Relaxed structures from a DFT study of the gas-phase abstraction MoI4 + SiH3 → MoI3 + SiH3I

They can include metastable forms and fragments. Learned potentials proposed many of the starting structures.

The products' complex (3 H, 4 I, 1 Mo and 1 Si atoms, quartet), relaxed in ωB97X-D3(BJ):
9
pbc="F F F"
Mo -0.225 -0.68 -1.877
I 2.303 -0.233 -1.666
I -1.049 -2.168 0.066
I -0.463 -2.147 -3.98
I -0.879 1.676 -0.488
Si -0.026 0.948 1.712
H -1.154 0.319 2.42
H 1.121 0.063 1.459
H 0.371 2.221 2.355

The reactants' complex (3 H, 4 I, 1 Mo and 1 Si atoms, quartet), relaxed in ωB97X-D3(BJ):
9
pbc="F F F"
Mo 1.11 -0.064 -0.709
I 3.289 -0.19 -2.089
I 1.707 -0.884 1.638
I -0.573 -1.591 -1.88
I 0.387 2.387 -0.737
Si -1.177 0.068 0.751
H -2.267 0.577 -0.109
H -1.512 -1.286 1.243
H -0.965 0.983 1.893
